Relaxed structures from a DFT study of the Mo2N (fcc metal with ordered N in half of its octahedral holes)(001) / fcc Ir(111) junction

They can include metastable forms and reference structures, such as a clean host or a free molecule. Learned potentials proposed many of the starting structures, and made any amorphous part.

The stack (Ir85Mo60N30), relaxed in r2SCAN under constraints:
175
Lattice="9.6582 0 0 3.9764 11.2589 0 0 0 33" pbc="T T F"
Mo 4.829 0 6.504
N 6.77 0.938 6.5
Mo 8.711 1.876 6.504
N 0.994 2.815 6.5
Mo 2.935 3.753 6.504
N 4.876 4.691 6.5
Mo 6.817 5.629 6.504
N 8.758 6.568 6.5
Mo 10.699 7.506 6.504
N 2.982 8.444 6.5
Mo 4.923 9.382 6.504
N 6.864 10.321 6.5
Mo 1.941 0.938 6.705
Mo 5.823 2.815 6.705
Mo 9.705 4.691 6.705
Mo 3.929 6.568 6.705
Mo 7.811 8.444 6.705
Mo 11.693 10.321 6.705
Mo 0 0 8.399
Mo 3.882 1.876 8.399
Mo 7.764 3.753 8.399
Mo 1.988 5.629 8.399
Mo 5.87 7.506 8.399
Mo 9.752 9.382 8.399
N 4.829 0 8.603
Mo 6.77 0.938 8.599
N 8.711 1.876 8.603
Mo 0.994 2.815 8.599
N 2.935 3.753 8.603
Mo 4.876 4.691 8.599
N 6.817 5.629 8.603
Mo 8.758 6.568 8.599
N 10.699 7.506 8.603
Mo 2.982 8.444 8.599
N 4.923 9.382 8.603
Mo 6.864 10.321 8.599
Mo 1.937 0.919 10.388
Mo 5.804 2.816 10.401
Mo 9.698 4.703 10.388
Mo 3.927 6.556 10.412
N 5.841 7.506 10.404
Mo 11.71 10.333 10.441
N 11.635 5.625 10.531
Mo 7.787 8.459 10.52
N 9.651 0.018 10.568
N 3.87 1.871 10.56
N 7.753 3.753 10.557
N 9.794 9.406 10.605
Mo 8.663 1.875 10.662
Mo 2.977 3.783 10.722
Mo 6.808 5.625 10.718
Mo 10.666 7.493 10.745
Mo 4.92 9.394 10.707
Mo 8.8 11.254 10.692
Mo 8.8 6.571 12.339
Mo 4.804 4.689 12.364
Mo 6.799 10.287 12.422
N 1.95 0.949 12.52
N 5.774 2.813 12.545
N 9.692 4.648 12.492
N 3.95 6.601 12.502
Mo 5.925 7.658 12.473
N 7.922 8.474 12.625
N 11.74 10.353 12.587
N 5.007 0.019 12.724
N 8.936 1.807 12.684
Mo 3.843 1.973 12.749
Mo 1.172 2.894 12.67
Mo 7.69 3.619 12.729
Mo 11.621 5.652 12.679
Mo 2.99 8.409 12.737
Mo 6.887 1.048 12.833
Mo 4.128 11.058 12.818
Mo 9.907 9.227 12.894
N 8.645 6.47 14.331
N 4.78 4.74 14.36
N 5.849 7.402 14.435
N 7.036 10.37 14.414
Mo 2.897 3.776 14.58
Mo 9.613 4.597 14.623
Mo 10.496 7.354 14.637
Mo 2.055 1.076 14.669
Mo 8.979 1.963 14.704
Mo 5.665 2.862 14.737
Mo 6.753 5.443 14.737
Mo 5.206 9.386 14.735
Mo 11.962 10.239 14.681
Mo 5.048 0.051 14.777
Mo 3.82 6.572 14.752
Mo 7.766 8.321 14.859
Ir 1.094 3.001 16.567
Ir 8.13 3.7 16.717
Ir 3.68 2.329 16.776
Ir 11.835 7.627 16.781
Ir 6.271 1.64 16.91
Ir 2.935 5.027 16.945
Ir 3.921 9.639 16.931
Ir 8.877 0.97 16.985
Ir 5.568 4.349 17.006
Ir 9.972 5.689 16.983
Ir 9.216 8.268 16.966
Ir 10.96 10.311 17.004
Ir 1.817 0.326 17.058
Ir 7.343 6.376 17.065
Ir 4.722 6.983 17.104
Ir 6.567 8.963 17.097
Ir 8.377 10.93 17.145
Ir 2.547 3.421 19.14
Ir 9.602 4.086 19.136
Ir 3.292 0.819 19.239
Ir 0.696 1.464 19.21
Ir 7.77 2.109 19.174
Ir 5.162 2.758 19.186
Ir 7.006 4.75 19.207
Ir 4.385 5.415 19.213
Ir 11.444 6.096 19.198
Ir 8.854 6.76 19.231
Ir 3.615 8.094 19.239
Ir 10.685 8.746 19.224
Ir 5.903 0.139 19.272
Ir 6.237 7.422 19.279
Ir 8.065 9.388 19.292
Ir 5.428 10.072 19.279
Ir 12.478 10.714 19.257
Ir 2.189 1.916 21.442
Ir 9.253 2.572 21.424
Ir 6.649 3.226 21.426
Ir 4.039 3.883 21.418
Ir 11.094 4.542 21.397
Ir 8.491 5.203 21.421
Ir 5.879 5.866 21.443
Ir 3.271 6.529 21.443
Ir 10.332 7.188 21.449
Ir 7.406 0.586 21.451
Ir 4.796 1.256 21.452
Ir 7.726 7.849 21.479
Ir 5.108 8.512 21.472
Ir 12.164 9.17 21.465
Ir 9.557 9.84 21.466
Ir 6.937 10.515 21.459
Ir 4.324 11.183 21.454
Ir 1.857 0.363 23.643
Ir 8.908 1.026 23.643
Ir 6.301 1.688 23.643
Ir 3.695 2.35 23.643
Ir 1.088 3.013 23.643
Ir 8.139 3.675 23.643
Ir 5.533 4.337 23.643
Ir 2.926 5 23.643
Ir 9.977 5.662 23.643
Ir 7.371 6.324 23.643
Ir 4.764 6.986 23.643
Ir 11.815 7.649 23.643
Ir 9.209 8.311 23.643
Ir 6.602 8.973 23.643
Ir 3.995 9.636 23.643
Ir 11.047 10.298 23.643
Ir 8.44 10.96 23.643
Ir 5.955 0.149 25.863
Ir 3.349 0.811 25.863
Ir 0.742 1.473 25.863
Ir 7.793 2.136 25.863
Ir 5.186 2.798 25.863
Ir 2.58 3.46 25.863
Ir 9.631 4.122 25.863
Ir 7.024 4.785 25.863
Ir 4.418 5.447 25.863
Ir 11.469 6.109 25.863
Ir 8.862 6.772 25.863
Ir 6.256 7.434 25.863
Ir 3.649 8.096 25.863
Ir 10.7 8.759 25.863
Ir 8.094 9.421 25.863
Ir 5.487 10.083 25.863
Ir 12.538 10.745 25.863

The stack (Ir85Mo60N30), relaxed in r2SCAN under constraints:
175
Lattice="9.6582 0 0 3.9764 11.2589 0 0 0 33" pbc="T T F"
Mo 4.829 0 6.504
N 6.77 0.938 6.5
Mo 8.711 1.876 6.504
N 0.994 2.815 6.5
Mo 2.935 3.753 6.504
N 4.876 4.691 6.5
Mo 6.817 5.629 6.504
N 8.758 6.568 6.5
Mo 10.699 7.506 6.504
N 2.982 8.444 6.5
Mo 4.923 9.382 6.504
N 6.864 10.321 6.5
Mo 1.941 0.938 6.705
Mo 5.823 2.815 6.705
Mo 9.705 4.691 6.705
Mo 3.929 6.568 6.705
Mo 7.811 8.444 6.705
Mo 11.693 10.321 6.705
Mo 0 0 8.399
Mo 3.882 1.876 8.399
Mo 7.764 3.753 8.399
Mo 1.988 5.629 8.399
Mo 5.87 7.506 8.399
Mo 9.752 9.382 8.399
N 4.829 0 8.603
Mo 6.77 0.938 8.599
N 8.711 1.876 8.603
Mo 0.994 2.815 8.599
N 2.935 3.753 8.603
Mo 4.876 4.691 8.599
N 6.817 5.629 8.603
Mo 8.758 6.568 8.599
N 10.699 7.506 8.603
Mo 2.982 8.444 8.599
N 4.923 9.382 8.603
Mo 6.864 10.321 8.599
Mo 1.959 0.935 10.4
Mo 5.812 2.802 10.408
Mo 9.708 4.695 10.4
Mo 3.924 6.557 10.414
Mo 7.815 8.45 10.423
Mo 11.715 10.329 10.367
N 9.661 0.032 10.544
N 3.895 1.857 10.544
N 7.767 3.748 10.542
N 5.865 7.507 10.549
N 11.635 5.619 10.571
N 9.774 9.385 10.585
Mo 8.725 11.174 10.646
Mo 8.642 1.856 10.661
Mo 2.935 3.772 10.719
Mo 6.81 5.629 10.704
Mo 10.682 7.506 10.742
Mo 4.921 9.367 10.702
Mo 4.878 4.679 12.339
Mo 3.039 8.456 12.341
Mo 8.731 6.549 12.371
Mo 6.734 10.249 12.398
N 1.941 0.977 12.529
N 5.827 2.766 12.526
N 9.698 4.68 12.515
N 3.936 6.554 12.531
N 7.849 8.474 12.53
N 11.778 10.348 12.461
N 4.738 0.092 12.701
N 8.708 1.901 12.662
Mo 3.772 2.061 12.738
Mo 1.115 2.904 12.727
Mo 7.692 3.884 12.722
Mo 1.98 5.571 12.745
Mo 5.894 7.543 12.718
Mo 4.083 11.136 12.734
Mo 6.688 0.819 12.791
Mo 9.861 9.486 12.789
N 4.886 4.666 14.329
N 3.022 8.459 14.349
N 8.793 6.603 14.357
Mo 4.918 9.352 14.416
N 6.824 10.3 14.42
Mo 5.833 2.792 14.645
Mo 3.026 3.727 14.59
Mo 6.784 5.61 14.57
Mo 10.837 7.499 14.584
Mo 1.822 0.925 14.673
Mo 8.675 1.879 14.661
Mo 9.57 4.769 14.691
Mo 3.939 6.514 14.713
Mo 8.039 8.486 14.714
Mo 11.84 10.413 14.658
Mo 4.563 0.185 14.782
Ir 6.986 1.271 16.638
Ir 1.791 2.657 16.742
Ir 9.628 0.596 16.768
Ir 4.405 2.029 16.822
Ir 8.826 3.318 16.86
Ir 6.239 3.996 16.924
Ir 10.658 5.317 16.905
Ir 5.449 6.601 16.896
Ir 2.804 7.257 16.946
Ir 9.869 7.956 16.947
Ir 2.561 0.001 17.017
Ir 3.583 4.693 16.973
Ir 8.035 5.899 16.956
Ir 7.243 8.584 17.044
Ir 4.686 9.26 16.98
Ir 9.146 10.499 16.969
Ir 11.728 9.894 17.053
Ir 8.479 1.743 19.119
Ir 5.872 2.401 19.111
Ir 3.259 3.065 19.106
Ir 10.325 3.726 19.114
Ir 4.051 0.432 19.165
Ir 1.426 1.088 19.159
Ir 7.717 4.392 19.158
Ir 5.107 5.072 19.162
Ir 2.502 5.732 19.197
Ir 9.557 6.393 19.166
Ir 6.945 7.036 19.21
Ir 4.332 7.723 19.185
Ir 11.369 8.371 19.229
Ir 8.751 9.026 19.223
Ir 6.154 9.718 19.228
Ir 13.217 10.376 19.18
Ir 10.615 11.041 19.174
Ir 8.128 0.219 21.394
Ir 5.525 0.886 21.388
Ir 2.919 1.545 21.379
Ir 9.969 2.201 21.36
Ir 7.364 2.857 21.353
Ir 4.755 3.522 21.359
Ir 2.147 4.186 21.376
Ir 9.202 4.84 21.383
Ir 6.595 5.497 21.402
Ir 3.993 6.166 21.403
Ir 11.043 6.816 21.413
Ir 8.437 7.48 21.414
Ir 5.825 8.148 21.407
Ir 3.213 8.816 21.402
Ir 10.261 9.486 21.41
Ir 7.655 10.158 21.409
Ir 5.046 10.821 21.409
Ir 9.625 0.66 23.59
Ir 7.018 1.322 23.59
Ir 4.412 1.985 23.59
Ir 1.805 2.647 23.59
Ir 8.856 3.309 23.59
Ir 6.25 3.971 23.59
Ir 3.643 4.634 23.59
Ir 10.694 5.296 23.59
Ir 8.087 5.958 23.59
Ir 5.481 6.621 23.59
Ir 2.874 7.283 23.59
Ir 9.925 7.945 23.59
Ir 7.319 8.607 23.59
Ir 4.712 9.27 23.59
Ir 11.763 9.932 23.59
Ir 9.157 10.594 23.59
Ir 6.55 11.257 23.59
Ir 4.065 0.445 25.811
Ir 1.459 1.108 25.811
Ir 8.51 1.77 25.811
Ir 5.903 2.432 25.811
Ir 3.297 3.094 25.811
Ir 10.348 3.757 25.811
Ir 7.741 4.419 25.811
Ir 5.135 5.081 25.811
Ir 2.528 5.744 25.811
Ir 9.579 6.406 25.811
Ir 6.973 7.068 25.811
Ir 4.366 7.73 25.811
Ir 11.417 8.393 25.811
Ir 8.811 9.055 25.811
Ir 6.204 9.717 25.811
Ir 13.255 10.38 25.811
Ir 10.649 11.042 25.811

The stack (Ir85Mo60N30), relaxed in r2SCAN under constraints:
175
Lattice="9.6582 0 0 3.9764 11.2589 0 0 0 33" pbc="T T F"
Mo 4.829 0 6.504
N 6.77 0.938 6.5
Mo 8.711 1.876 6.504
N 0.994 2.815 6.5
Mo 2.935 3.753 6.504
N 4.876 4.691 6.5
Mo 6.817 5.629 6.504
N 8.758 6.568 6.5
Mo 10.699 7.506 6.504
N 2.982 8.444 6.5
Mo 4.923 9.382 6.504
N 6.864 10.321 6.5
Mo 1.941 0.938 6.705
Mo 5.823 2.815 6.705
Mo 9.705 4.691 6.705
Mo 3.929 6.568 6.705
Mo 7.811 8.444 6.705
Mo 11.693 10.321 6.705
Mo 0 0 8.399
Mo 3.882 1.876 8.399
Mo 7.764 3.753 8.399
Mo 1.988 5.629 8.399
Mo 5.87 7.506 8.399
Mo 9.752 9.382 8.399
N 4.829 0 8.603
Mo 6.77 0.938 8.599
N 8.711 1.876 8.603
Mo 0.994 2.815 8.599
N 2.935 3.753 8.603
Mo 4.876 4.691 8.599
N 6.817 5.629 8.603
Mo 8.758 6.568 8.599
N 10.699 7.506 8.603
Mo 2.982 8.444 8.599
N 4.923 9.382 8.603
Mo 6.864 10.321 8.599
Mo 1.934 0.922 10.387
Mo 5.805 2.815 10.401
Mo 9.698 4.701 10.389
Mo 3.926 6.554 10.409
N 5.841 7.506 10.405
Mo 11.706 10.334 10.441
N 11.636 5.625 10.532
Mo 7.788 8.458 10.519
N 9.651 0.015 10.569
N 3.869 1.871 10.561
N 7.753 3.75 10.557
N 9.794 9.405 10.605
Mo 4.846 0.006 10.694
Mo 8.676 1.877 10.663
Mo 2.978 3.783 10.722
Mo 6.81 5.626 10.717
Mo 10.667 7.492 10.744
Mo 4.923 9.394 10.707
Mo 8.8 6.572 12.338
Mo 4.807 4.69 12.365
Mo 6.8 10.288 12.421
N 1.951 0.948 12.519
N 5.775 2.813 12.545
N 9.694 4.649 12.494
N 3.954 6.6 12.5
Mo 5.93 7.66 12.474
N 7.926 8.476 12.624
N 11.743 10.353 12.587
N 5.008 0.017 12.725
N 8.934 1.809 12.687
Mo 3.846 1.974 12.75
Mo 1.173 2.893 12.671
Mo 7.69 3.623 12.729
Mo 11.622 5.65 12.68
Mo 2.996 8.408 12.733
Mo 6.887 1.048 12.831
Mo 4.129 11.059 12.821
Mo 9.91 9.226 12.894
N 8.646 6.471 14.331
N 4.782 4.741 14.36
N 5.85 7.4 14.436
N 7.036 10.371 14.415
Mo 2.898 3.78 14.581
Mo 9.615 4.598 14.624
Mo 10.497 7.355 14.633
Mo 2.06 1.076 14.669
Mo 8.974 1.972 14.706
Mo 5.666 2.864 14.736
Mo 6.757 5.443 14.736
Mo 5.207 9.385 14.733
Mo 11.964 10.231 14.682
Mo 5.053 0.05 14.778
Mo 3.821 6.574 14.751
Mo 7.765 8.323 14.859
Ir 1.094 3.007 16.568
Ir 8.131 3.71 16.72
Ir 3.679 2.339 16.781
Ir 11.834 7.639 16.775
Ir 6.272 1.648 16.911
Ir 2.935 5.036 16.945
Ir 3.921 9.649 16.932
Ir 8.876 0.979 16.989
Ir 5.567 4.359 17.005
Ir 9.973 5.699 16.983
Ir 9.215 8.277 16.965
Ir 10.959 10.32 17.004
Ir 1.816 0.335 17.06
Ir 7.344 6.385 17.065
Ir 4.72 6.993 17.103
Ir 6.566 8.972 17.097
Ir 8.375 10.94 17.146
Ir 2.545 3.431 19.14
Ir 9.6 4.096 19.137
Ir 3.29 0.829 19.241
Ir 0.694 1.475 19.211
Ir 7.768 2.119 19.175
Ir 5.16 2.768 19.186
Ir 7.004 4.759 19.206
Ir 4.384 5.425 19.212
Ir 11.443 6.105 19.198
Ir 8.854 6.77 19.23
Ir 3.614 8.103 19.238
Ir 10.684 8.756 19.224
Ir 5.901 0.149 19.273
Ir 6.236 7.431 19.279
Ir 8.064 9.398 19.292
Ir 5.426 10.081 19.28
Ir 12.476 10.724 19.258
Ir 2.188 1.925 21.442
Ir 9.25 2.582 21.424
Ir 6.647 3.236 21.425
Ir 4.037 3.893 21.417
Ir 11.091 4.552 21.397
Ir 8.489 5.213 21.42
Ir 5.877 5.877 21.443
Ir 3.269 6.539 21.442
Ir 10.331 7.198 21.448
Ir 7.405 0.596 21.45
Ir 4.794 1.266 21.451
Ir 7.725 7.859 21.478
Ir 5.106 8.521 21.472
Ir 12.163 9.18 21.465
Ir 9.556 9.849 21.466
Ir 6.936 10.525 21.458
Ir 4.322 11.192 21.454
Ir 1.855 0.373 23.642
Ir 8.906 1.036 23.642
Ir 6.299 1.698 23.642
Ir 3.693 2.36 23.642
Ir 1.086 3.023 23.642
Ir 8.137 3.685 23.642
Ir 5.53 4.347 23.642
Ir 2.924 5.009 23.642
Ir 9.975 5.672 23.642
Ir 7.368 6.334 23.642
Ir 4.762 6.996 23.642
Ir 11.813 7.659 23.642
Ir 9.206 8.321 23.642
Ir 6.6 8.983 23.642
Ir 3.993 9.645 23.642
Ir 11.044 10.308 23.642
Ir 8.438 10.97 23.642
Ir 5.953 0.159 25.862
Ir 3.346 0.821 25.862
Ir 0.74 1.483 25.862
Ir 7.791 2.146 25.862
Ir 5.184 2.808 25.862
Ir 2.578 3.47 25.862
Ir 9.629 4.132 25.862
Ir 7.022 4.795 25.862
Ir 4.416 5.457 25.862
Ir 11.467 6.119 25.862
Ir 8.86 6.782 25.862
Ir 6.254 7.444 25.862
Ir 3.647 8.106 25.862
Ir 10.698 8.768 25.862
Ir 8.092 9.431 25.862
Ir 5.485 10.093 25.862
Ir 12.536 10.755 25.862

The stack (Ir85Mo60N30), relaxed in r2SCAN under constraints:
175
Lattice="9.6582 0 0 3.9764 11.2589 0 0 0 33" pbc="T T F"
Mo 4.829 0 6.504
N 6.77 0.938 6.5
Mo 8.711 1.876 6.504
N 0.994 2.815 6.5
Mo 2.935 3.753 6.504
N 4.876 4.691 6.5
Mo 6.817 5.629 6.504
N 8.758 6.568 6.5
Mo 10.699 7.506 6.504
N 2.982 8.444 6.5
Mo 4.923 9.382 6.504
N 6.864 10.321 6.5
Mo 1.941 0.938 6.705
Mo 5.823 2.815 6.705
Mo 9.705 4.691 6.705
Mo 3.929 6.568 6.705
Mo 7.811 8.444 6.705
Mo 11.693 10.321 6.705
Mo 0 0 8.399
Mo 3.882 1.876 8.399
Mo 7.764 3.753 8.399
Mo 1.988 5.629 8.399
Mo 5.87 7.506 8.399
Mo 9.752 9.382 8.399
N 4.829 0 8.603
Mo 6.77 0.938 8.599
N 8.711 1.876 8.603
Mo 0.994 2.815 8.599
N 2.935 3.753 8.603
Mo 4.876 4.691 8.599
N 6.817 5.629 8.603
Mo 8.758 6.568 8.599
N 10.699 7.506 8.603
Mo 2.982 8.444 8.599
N 4.923 9.382 8.603
Mo 6.864 10.321 8.599
Mo 1.946 0.929 10.399
Mo 5.819 2.788 10.432
Mo 9.703 4.704 10.391
Mo 3.912 6.571 10.401
N 5.832 7.499 10.392
N 9.722 9.366 10.435
N 7.769 3.728 10.549
N 11.638 5.611 10.532
Mo 7.757 8.463 10.496
N 0.016 0.007 10.624
N 3.868 1.86 10.599
Mo 11.682 10.318 10.55
Mo 4.932 0.012 10.731
Mo 8.703 1.831 10.674
Mo 6.854 5.653 10.703
Mo 10.719 7.519 10.73
Mo 4.961 9.421 10.728
Mo 3.005 3.778 10.756
Mo 4.901 4.733 12.341
Mo 8.758 6.587 12.359
Mo 5.976 7.641 12.442
N 1.928 0.999 12.503
N 5.853 2.837 12.543
N 9.733 4.717 12.503
N 3.997 6.598 12.489
Mo 9.975 9.502 12.489
Mo 3.06 8.401 12.623
N 7.936 8.532 12.606
Mo 6.837 0.979 12.71
Mo 4.023 1.784 12.742
N 8.841 1.891 12.739
Mo 1.134 2.922 12.714
Mo 7.732 3.856 12.734
Mo 11.653 5.695 12.682
Mo 6.894 10.332 12.702
N 11.888 10.383 12.653
Mo 4.17 11.064 12.947
N 3.738 0.255 14.133
N 4.827 4.795 14.34
N 8.728 6.528 14.353
N 5.954 7.388 14.416
N 9.818 9.335 14.464
Mo 2.925 3.867 14.588
Mo 9.686 4.656 14.647
Mo 2.102 1.256 14.683
Mo 5.79 2.985 14.706
Mo 6.814 5.525 14.743
Mo 3.891 6.638 14.742
Mo 10.606 7.438 14.721
Mo 8.785 2.157 14.776
Mo 5.146 9.227 14.773
Mo 11.929 9.971 14.772
Mo 5.544 0.168 14.912
Mo 7.872 8.338 14.875
Ir 1.202 3.173 16.6
Ir 3.802 2.531 16.822
Ir 8.259 3.919 16.836
Ir 11.95 7.842 16.827
Ir 6.431 1.84 16.905
Ir 3.053 5.206 16.921
Ir 5.685 4.526 17.017
Ir 10.113 5.885 16.968
Ir 6.688 9.171 17.002
Ir 4.048 9.855 16.981
Ir 1.956 0.508 17.061
Ir 9.039 1.154 17.051
Ir 7.466 6.558 17.068
Ir 4.835 7.198 17.09
Ir 9.306 8.436 17.075
Ir 11.124 10.496 17.103
Ir 8.509 11.12 17.16
Ir 0.835 1.655 19.234
Ir 7.899 2.297 19.207
Ir 5.286 2.95 19.207
Ir 2.672 3.613 19.172
Ir 9.727 4.275 19.173
Ir 7.127 4.935 19.225
Ir 4.514 5.601 19.215
Ir 11.577 6.274 19.211
Ir 6.018 0.338 19.301
Ir 3.422 1.009 19.263
Ir 8.978 6.938 19.26
Ir 6.358 7.614 19.272
Ir 3.745 8.278 19.258
Ir 10.815 8.933 19.267
Ir 8.188 9.581 19.307
Ir 5.568 10.256 19.293
Ir 12.613 10.915 19.305
Ir 6.778 3.416 21.449
Ir 4.166 4.076 21.439
Ir 11.222 4.731 21.425
Ir 8.618 5.394 21.439
Ir 0.484 0.111 21.482
Ir 7.533 0.779 21.48
Ir 4.922 1.446 21.483
Ir 2.32 2.101 21.469
Ir 9.382 2.759 21.459
Ir 6.006 6.061 21.46
Ir 3.4 6.721 21.456
Ir 10.46 7.375 21.47
Ir 7.852 8.041 21.492
Ir 5.241 8.7 21.489
Ir 12.298 9.358 21.492
Ir 9.687 10.03 21.488
Ir 7.069 10.702 21.482
Ir 1.985 0.552 23.666
Ir 9.037 1.215 23.666
Ir 6.43 1.877 23.666
Ir 3.823 2.539 23.666
Ir 1.217 3.202 23.666
Ir 8.268 3.864 23.666
Ir 5.661 4.526 23.666
Ir 3.055 5.189 23.666
Ir 10.106 5.851 23.666
Ir 7.499 6.513 23.666
Ir 4.893 7.175 23.666
Ir 11.944 7.838 23.666
Ir 9.337 8.5 23.666
Ir 6.731 9.162 23.666
Ir 4.124 9.825 23.666
Ir 11.175 10.487 23.666
Ir 8.569 11.149 23.666
Ir 6.084 0.338 25.886
Ir 3.477 1 25.886
Ir 0.871 1.662 25.886
Ir 7.922 2.325 25.886
Ir 5.315 2.987 25.886
Ir 2.709 3.649 25.886
Ir 9.76 4.311 25.886
Ir 7.153 4.974 25.886
Ir 4.547 5.636 25.886
Ir 11.598 6.298 25.886
Ir 8.991 6.961 25.886
Ir 6.384 7.623 25.886
Ir 3.778 8.285 25.886
Ir 10.829 8.948 25.886
Ir 8.222 9.61 25.886
Ir 5.616 10.272 25.886
Ir 12.667 10.934 25.886

The stack (Ir85Mo60N30), relaxed in r2SCAN under constraints:
175
Lattice="9.6582 0 0 3.9764 11.2589 0 0 0 33" pbc="T T F"
Mo 4.829 0 6.504
N 6.77 0.938 6.5
Mo 8.711 1.876 6.504
N 0.994 2.815 6.5
Mo 2.935 3.753 6.504
N 4.876 4.691 6.5
Mo 6.817 5.629 6.504
N 8.758 6.568 6.5
Mo 10.699 7.506 6.504
N 2.982 8.444 6.5
Mo 4.923 9.382 6.504
N 6.864 10.321 6.5
Mo 1.941 0.938 6.705
Mo 5.823 2.815 6.705
Mo 9.705 4.691 6.705
Mo 3.929 6.568 6.705
Mo 7.811 8.444 6.705
Mo 11.693 10.321 6.705
Mo 0 0 8.399
Mo 3.882 1.876 8.399
Mo 7.764 3.753 8.399
Mo 1.988 5.629 8.399
Mo 5.87 7.506 8.399
Mo 9.752 9.382 8.399
N 4.829 0 8.603
Mo 6.77 0.938 8.599
N 8.711 1.876 8.603
Mo 0.994 2.815 8.599
N 2.935 3.753 8.603
Mo 4.876 4.691 8.599
N 6.817 5.629 8.603
Mo 8.758 6.568 8.599
N 10.699 7.506 8.603
Mo 2.982 8.444 8.599
N 4.923 9.382 8.603
Mo 6.864 10.321 8.599
Mo 1.942 0.938 10.429
N 7.789 3.773 10.37
Mo 9.722 4.69 10.389
Mo 7.802 8.448 10.39
Mo 5.854 2.83 10.508
N 11.641 5.634 10.546
Mo 3.922 6.573 10.452
N 5.88 7.506 10.548
Mo 11.692 10.309 10.456
N 3.881 1.869 10.582
N 9.744 9.363 10.559
N 13.631 11.255 10.575
Mo 8.722 1.88 10.706
Mo 2.932 3.735 10.715
Mo 6.776 5.605 10.706
Mo 10.738 7.525 10.734
Mo 4.913 9.387 10.72
Mo 8.809 11.257 10.727
Mo 1.028 2.832 12.342
Mo 4.878 4.682 12.347
Mo 6.749 0.918 12.358
Mo 7.702 3.753 12.428
Mo 12.628 8.449 12.369
Mo 6.834 10.313 12.36
N 9.694 4.694 12.482
N 7.798 8.415 12.488
N 1.934 0.94 12.558
N 5.808 2.801 12.618
N 3.921 6.555 12.581
N 11.684 10.326 12.561
Mo 2.011 5.631 12.706
Mo 8.769 6.555 12.68
Mo 5.826 7.504 12.704
Mo 9.699 9.356 12.727
Mo 3.92 1.885 12.778
Mo 3.971 11.238 12.764
N 1.02 2.857 14.337
N 6.794 0.955 14.376
N 7.909 3.733 14.399
N 4.938 4.655 14.37
N 12.6 8.435 14.391
N 6.818 10.277 14.355
Mo 4.901 9.367 14.469
Mo 2.996 3.828 14.629
Mo 6.869 5.583 14.59
Mo 10.73 7.487 14.564
Mo 7.677 8.274 14.626
Mo 8.645 11.232 14.622
Mo 1.936 1.015 14.735
Mo 9.813 4.798 14.663
Mo 11.463 10.305 14.709
Mo 8.813 1.912 14.779
Mo 3.981 6.56 14.763
Mo 6.04 2.814 14.869
Ir 8.659 6.417 16.539
Ir 11.252 5.712 16.719
Ir 6.044 7.086 16.685
Ir 10.524 8.413 16.941
Ir 3.178 0.403 16.971
Ir 0.518 1.087 16.959
Ir 4.952 2.403 17.015
Ir 2.381 3.052 17.007
Ir 9.425 3.751 17.034
Ir 6.794 4.442 17.016
Ir 4.168 5.098 16.986
Ir 7.898 9.048 17.039
Ir 5.271 9.722 16.997
Ir 12.364 10.367 17.039
Ir 9.758 10.962 16.969
Ir 7.575 1.788 17.055
Ir 3.471 7.692 17.051
Ir 10.145 6.821 19.116
Ir 7.249 0.211 19.237
Ir 4.641 0.862 19.243
Ir 2.023 1.53 19.241
Ir 6.448 2.86 19.241
Ir 3.848 3.513 19.237
Ir 10.913 4.195 19.198
Ir 8.307 4.867 19.194
Ir 5.708 5.519 19.193
Ir 3.096 6.168 19.201
Ir 7.543 7.494 19.17
Ir 4.942 8.163 19.194
Ir 11.973 8.833 19.225
Ir 9.378 9.483 19.234
Ir 6.774 10.157 19.225
Ir 4.188 10.823 19.238
Ir 9.072 2.196 19.253
Ir 3.519 1.98 21.448
Ir 10.568 2.653 21.432
Ir 7.957 3.319 21.431
Ir 5.349 3.986 21.432
Ir 2.742 4.649 21.431
Ir 9.8 5.308 21.42
Ir 7.198 5.968 21.418
Ir 4.596 6.625 21.425
Ir 11.646 7.274 21.414
Ir 9.041 7.931 21.406
Ir 6.431 8.601 21.424
Ir 3.823 9.264 21.437
Ir 8.734 0.652 21.457
Ir 6.128 1.313 21.452
Ir 10.872 9.924 21.455
Ir 8.266 10.581 21.458
Ir 5.664 11.249 21.462
Ir 3.176 0.447 23.633
Ir 0.569 1.109 23.633
Ir 7.621 1.771 23.633
Ir 5.014 2.434 23.633
Ir 2.407 3.096 23.633
Ir 9.459 3.758 23.633
Ir 6.852 4.42 23.633
Ir 4.245 5.083 23.633
Ir 11.297 5.745 23.633
Ir 8.69 6.407 23.633
Ir 6.083 7.07 23.633
Ir 3.476 7.732 23.633
Ir 10.528 8.394 23.633
Ir 7.921 9.056 23.633
Ir 5.314 9.719 23.633
Ir 12.366 10.381 23.633
Ir 9.759 11.043 23.633
Ir 7.275 0.232 25.853
Ir 4.668 0.894 25.853
Ir 2.061 1.556 25.853
Ir 9.113 2.219 25.853
Ir 6.506 2.881 25.853
Ir 3.899 3.543 25.853
Ir 10.95 4.206 25.853
Ir 8.344 4.868 25.853
Ir 5.737 5.53 25.853
Ir 3.13 6.193 25.853
Ir 10.182 6.855 25.853
Ir 7.575 7.517 25.853
Ir 4.968 8.179 25.853
Ir 12.02 8.842 25.853
Ir 9.413 9.504 25.853
Ir 6.806 10.166 25.853
Ir 4.2 10.829 25.853
